Relaxed crystal structures

LaRh5Si2 (I4/mmm), relaxed in r2SCAN:
{"group": "I4/mmm", "cell": {"a": 4.074, "c": 14.555}, "sites": [["La", "2a", 0, 0, 0], ["Rh", "2b", 0, 0, 0.5], ["Rh", "8g", 0, 0.5, 0.1544], ["Si", "4e", 0, 0, 0.2515]]}

RhBi (Pnma), relaxed in r2SCAN:
{"group": "Pnma", "cell": {"a": 5.696, "b": 4.133, "c": 7.136}, "sites": [["Rh", "4c", 0.0027, 0.25, 0.2404], ["Bi", "4c", 0.2391, 0.25, 0.5838]]}

LaRh5Si2 (Immm), relaxed in PBEsol:
{"group": "Immm", "cell": {"a": 3.837, "b": 6.716, "c": 9.77}, "sites": [["La", "2a", 0, 0, 0], ["Rh", "2d", 0.5, 0, 0.5], ["Rh", "8l", 0, 0.1991, 0.3522], ["Si", "4j", 0.5, 0, 0.2653]]}
